Relaxed point defects in SiC (F-43m)

Each is one defect in a periodic cell, named by the atoms that it adds and removes. Nearby atoms may have rearranged, and its site needn't be the most stable one. Unless it was free, the lattice is the bulk crystal's, which may come from another functional.

One interstitial Mn atom (C36MnSi36, charge +3, atomic moments summing to 3.3 μB), relaxed in r2SCAN:
73
Lattice="0 -4.3563 8.7126 8.7126 0 4.3563 -4.3563 8.7126 0" pbc="T T T"
C 1.092 1.085 1.077
C -1.102 3.254 1.081
Si 2.169 0.006 2.184
Si 0.004 2.171 2.158
Si 2.156 4.334 2.165
Si -2.178 4.351 2.167
Si 0.009 6.531 2.184
C -1.078 1.063 3.23
C 1.082 -1.091 3.252
C 3.26 1.079 3.259
C 1.079 3.254 3.255
C -1.099 5.442 3.252
C 3.23 5.423 3.274
C 1.087 7.619 3.262
Si 0.002 -0.014 4.34
Si 4.349 -0.009 4.345
Si 2.188 2.173 4.331
Si 0.023 4.381 4.314
Si -2.18 6.546 4.331
Si 8.673 0.023 4.377
Si 6.525 2.15 4.364
Si 4.343 4.344 4.352
Si 2.157 6.536 4.357
C 3.267 -1.101 5.432
C 1.112 1.066 5.418
C 5.435 1.074 5.439
C -1.071 3.307 5.428
C 3.256 3.26 5.428
C 1.084 5.439 5.444
C -3.285 5.464 5.413
C 3.26 7.61 5.436
C 5.42 5.428 5.455
Si -0.006 -2.193 6.53
Si 2.188 -0.028 6.52
Si 6.521 -0.021 6.508
Mn -2.193 2.145 6.516
Si 0.165 2.164 6.527
Si 4.336 2.164 6.501
Si 2.19 4.36 6.517
Si -2.181 4.52 6.523
Si 0.005 6.537 6.515
Si 4.34 6.534 6.54
C 1.087 -1.102 7.607
C 5.45 -1.099 7.612
C -1.062 1.064 7.646
C 3.263 1.084 7.613
C -3.279 3.311 7.637
C 1.11 3.28 7.624
C 5.421 3.273 7.585
C 3.263 5.436 7.611
C -1.074 5.472 7.631
Si 6.514 2.153 8.525
Si 2.171 -2.18 8.713
Si 6.522 -2.211 8.688
Si 0.023 -0.052 8.732
Si 4.312 -0.058 8.663
Si 2.171 2.164 8.701
Si -0.002 4.354 8.706
Si 4.347 4.356 8.696
Si -2.179 2.172 8.873
C 5.434 -3.273 9.79
C 3.259 -1.096 9.801
C 7.629 -1.122 9.774
C 1.079 1.086 9.788
C 5.409 1.053 9.766
C -1.079 3.281 9.823
C 3.236 3.282 9.78
Si 4.333 -2.21 10.878
Si 6.516 -0.197 10.874
Si 4.173 2.162 10.874
Si 2.151 4.363 10.887
C 7.612 -3.272 11.967
C 5.42 -1.126 11.988

One interstitial Mn atom (C36MnSi36, charge +1), relaxed in r2SCAN:
73
Lattice="0 -4.3563 8.7126 8.7126 0 4.3563 -4.3563 8.7126 0" pbc="T T T"
C 1.08 1.077 1.078
C -1.1 3.256 1.077
Si 2.188 -0.009 2.143
Si -2.183 4.369 2.139
Si -0.004 2.173 2.167
Si -0.002 6.526 2.165
C 1.133 -1.155 3.203
C -1.089 5.426 3.248
C -1.103 1.075 3.25
C 3.244 1.068 3.26
C 1.08 3.256 3.251
C 3.254 5.437 3.256
C 1.077 7.615 3.257
Si 0.094 -0.119 4.24
Si 4.341 -0.017 4.347
Si 2.158 2.172 4.336
Si 0.002 4.344 4.336
Si -2.162 6.499 4.35
Si 2.164 6.529 4.344
Si 4.346 8.705 4.349
Si 6.526 2.143 4.373
Si 4.317 4.352 4.361
C 3.255 -1.105 5.436
Mn -1.1 1.082 5.436
C 1.083 1.076 5.438
C 5.424 1.069 5.445
C -1.097 3.263 5.433
C 3.234 3.26 5.434
C -3.276 5.437 5.436
C 1.078 5.439 5.433
C 5.434 5.438 5.412
C 3.255 7.616 5.434
Si -0.003 -2.187 6.536
Si 2.167 -0.02 6.531
Si 6.513 -0.022 6.528
Si 4.315 2.163 6.504
Si -2.192 4.348 6.533
Si 2.181 4.376 6.523
Si -0.011 6.523 6.525
Si 4.343 6.512 6.497
Si 0.101 2.275 6.632
C 1.083 -1.103 7.617
C 5.429 -1.102 7.615
C -1.093 1.08 7.618
C 3.253 1.079 7.616
C -3.278 3.264 7.616
C 5.377 3.315 7.556
C -1.097 5.437 7.616
C 3.256 5.457 7.612
C 1.134 3.315 7.669
Si 6.414 2.278 8.594
Si 2.169 -2.188 8.704
Si 6.511 -2.179 8.701
Si 0.002 -0.016 8.703
Si 4.344 -0.018 8.698
Si -2.19 2.182 8.693
Si 2.193 2.168 8.73
Si -0.009 4.373 8.724
Si 4.324 4.377 8.709
C 5.436 -3.267 9.806
C 3.256 -1.099 9.794
C 7.612 -1.103 9.797
C 1.084 1.079 9.791
C 5.426 1.08 9.793
C -1.088 3.256 9.781
C 3.266 3.267 9.802
Si 4.32 -2.207 10.883
Si 2.169 -0.009 10.881
Si 4.349 2.18 10.893
Si 2.168 4.352 10.89
Si 6.417 -0.117 10.989
C 7.613 -3.276 11.976
C 5.379 -1.153 12.027

One interstitial Mn atom (C36MnSi36, charge +5, atomic moments summing to 1.8 μB), relaxed in r2SCAN:
73
Lattice="0 -4.3563 8.7126 8.7126 0 4.3563 -4.3563 8.7126 0" pbc="T T T"
C 1.109 1.069 1.057
C -1.1 3.251 1.06
Si 0.012 2.158 2.141
Si 2.178 -0.001 2.188
Si -2.172 4.339 2.16
Si 0.019 6.522 2.186
C 1.09 -1.099 3.246
C -1.07 1.054 3.217
C 3.269 1.072 3.25
C 1.079 3.237 3.253
C -1.102 5.425 3.255
C 3.237 5.411 3.269
C 1.092 7.607 3.259
Si 0.012 -0.025 4.328
Si 4.355 -0.018 4.337
Si 2.208 2.165 4.322
Si 4.348 4.328 4.344
Si 0.045 4.386 4.292
Si -2.17 6.545 4.327
Si 2.155 6.521 4.349
Si 8.662 0.026 4.385
Si 6.53 2.134 4.353
C 3.275 -1.107 5.426
C 1.123 1.056 5.406
C 5.445 1.063 5.427
C -1.109 3.239 5.446
C 3.265 3.253 5.42
C 1.081 5.418 5.449
C -3.277 5.455 5.406
C 3.278 7.59 5.422
C 5.424 5.415 5.451
Si 0.001 -2.197 6.521
Si 2.205 -0.034 6.51
Si 6.525 -0.03 6.493
Mn -2.161 2.137 6.531
Si 0.221 2.178 6.5
Si 4.344 2.154 6.486
Si 2.208 4.351 6.512
Si -2.173 4.545 6.516
Si 0.011 6.536 6.507
Si 4.347 6.524 6.546
C 1.087 -1.095 7.591
C 5.463 -1.102 7.609
C -1.101 1.074 7.594
C 3.274 1.082 7.608
C -3.242 3.242 7.587
C 1.116 3.274 7.621
C 5.425 3.263 7.576
C 3.273 5.425 7.608
C -1.069 5.465 7.625
Si 6.525 2.15 8.487
Si 4.307 -0.069 8.639
Si 2.178 -2.178 8.704
Si 6.529 -2.226 8.679
Si 0.049 -0.061 8.742
Si 2.182 2.157 8.695
Si 0.007 4.349 8.705
Si 4.352 4.344 8.688
Si -2.191 2.182 8.915
C 5.44 -3.283 9.781
C 3.27 -1.095 9.796
C 7.638 -1.133 9.759
C 1.082 1.084 9.782
C 5.452 1.088 9.791
C -1.071 3.272 9.818
C 3.243 3.273 9.773
Si 4.338 -2.225 10.867
Si 6.519 -0.239 10.86
Si 2.161 -0.029 10.872
Si 4.153 2.158 10.871
Si 2.149 4.35 10.878
C 7.629 -3.292 11.949
C 5.425 -1.142 11.978

One interstitial Mn atom (C36MnSi36, charge +2, atomic moments summing to 4 μB), relaxed in r2SCAN:
73
Lattice="0 -4.3563 8.7126 8.7126 0 4.3563 -4.3563 8.7126 0" pbc="T T T"
C 1.09 1.083 1.08
C -1.097 3.252 1.084
Si 2.17 0.005 2.183
Si 0.006 2.17 2.161
Si -2.177 4.348 2.167
Si 0.011 6.53 2.18
C -1.081 1.061 3.229
C -1.095 5.442 3.25
C 1.08 -1.092 3.252
C 3.261 1.078 3.258
C 1.085 3.253 3.252
C 3.232 5.422 3.275
C 1.087 7.618 3.263
Si -0.004 -0.013 4.341
Si 4.35 -0.009 4.346
Si 2.188 2.174 4.331
Si 4.345 4.345 4.35
Si 0.028 4.38 4.313
Si -2.179 6.543 4.33
Si 8.673 0.024 4.379
Si 6.524 2.157 4.364
Si 2.162 6.536 4.359
C 3.266 -1.104 5.43
C 1.111 1.062 5.414
C 5.434 1.074 5.439
C -1.055 3.298 5.39
C 3.257 3.26 5.428
C 1.086 5.44 5.439
C -3.286 5.461 5.414
C 3.258 7.612 5.44
C 5.421 5.426 5.46
Si -0.008 -2.188 6.53
Si 2.185 -0.026 6.518
Si 6.518 -0.02 6.515
Mn -2.185 2.166 6.524
Si 0.154 2.169 6.518
Si 4.334 2.165 6.506
Si 2.188 4.36 6.516
Si -2.181 4.506 6.521
Si 0.005 6.536 6.515
Si 4.338 6.533 6.54
C 1.088 -1.105 7.609
C 5.442 -1.102 7.61
C 3.254 1.08 7.606
C 1.107 3.277 7.623
C 5.418 3.27 7.587
C 3.26 5.436 7.613
C -1.077 5.463 7.627
C -1.053 1.039 7.654
C -3.314 3.302 7.653
Si 6.525 2.167 8.542
Si 2.171 -2.181 8.713
Si 6.52 -2.202 8.69
Si 0.026 -0.041 8.733
Si 4.317 -0.041 8.67
Si 2.172 2.164 8.7
Si -0.001 4.354 8.706
Si 4.345 4.353 8.697
Si -2.183 2.174 8.863
C 5.433 -3.271 9.79
C 3.257 -1.101 9.795
C 7.627 -1.124 9.773
C 5.394 1.039 9.752
C 1.088 1.082 9.795
C -1.077 3.278 9.818
C 3.234 3.28 9.779
Si 4.334 -2.201 10.878
Si 6.523 -0.171 10.881
Si 2.166 -0.02 10.878
Si 4.189 2.174 10.884
Si 2.154 4.363 10.887
C 7.61 -3.27 11.969
C 5.419 -1.127 11.988

One interstitial Mn atom (C36MnSi36, charge +4, atomic moments summing to 2.6 μB), loosely relaxed in r2SCAN:
73
Lattice="0 -4.3563 8.7126 8.7126 0 4.3563 -4.3563 8.7126 0" pbc="T T T"
C 1.095 1.077 1.067
C -1.103 3.259 1.072
Si 2.17 0.007 2.191
Si 0.006 2.166 2.152
Si -2.179 4.348 2.168
Si 2.158 4.334 2.164
Si 0.014 6.529 2.193
C -1.079 1.062 3.226
C 1.083 3.247 3.247
C 1.082 -1.091 3.253
C 3.263 1.081 3.257
C -1.103 5.434 3.259
C 3.23 5.42 3.275
C 1.086 7.618 3.266
Si 0.004 -0.014 4.339
Si 4.349 -0.008 4.345
Si 2.195 2.173 4.329
Si 0.037 4.371 4.304
Si -2.178 6.548 4.332
Si 8.659 0.011 4.391
Si 6.525 2.146 4.363
Si 4.342 4.342 4.352
Si 2.152 6.531 4.358
C 3.268 -1.101 5.432
C 1.114 1.068 5.415
C 5.435 1.074 5.437
C -1.086 3.268 5.425
C 3.256 3.263 5.427
C 1.077 5.429 5.447
C -3.286 5.467 5.413
C 3.255 7.601 5.441
C 5.419 5.428 5.457
Si -0.008 -2.191 6.532
Si 2.193 -0.027 6.517
Si 6.517 -0.023 6.506
Mn -2.188 2.167 6.522
Si 0.19 2.158 6.536
Si 4.335 2.165 6.496
Si 2.195 4.361 6.519
Si -2.184 4.532 6.522
Si 0.004 6.538 6.513
Si 4.339 6.533 6.547
C 1.082 -1.092 7.604
C 5.449 -1.094 7.618
C -1.077 1.097 7.63
C 3.262 1.09 7.613
C -3.278 3.273 7.623
C 1.11 3.284 7.625
C 5.416 3.275 7.582
C 3.263 5.437 7.615
C -1.077 5.47 7.631
Si 6.509 2.154 8.503
Si 2.169 -2.178 8.712
Si 6.52 -2.211 8.691
Si 4.306 -0.052 8.655
Si 0.034 -0.049 8.742
Si 2.173 2.168 8.702
Si 0.001 4.355 8.711
Si 4.344 4.357 8.695
Si -2.169 2.165 8.9
C 5.433 -3.272 9.791
C 3.263 -1.089 9.8
C 7.628 -1.117 9.773
C 1.077 1.089 9.787
C 5.419 1.095 9.776
C -1.079 3.281 9.827
C 3.232 3.286 9.779
Si 4.334 -2.209 10.876
Si 6.524 -0.2 10.881
Si 4.15 2.162 10.87
Si 2.146 4.362 10.888
C 7.62 -3.282 11.965
C 5.423 -1.125 11.986
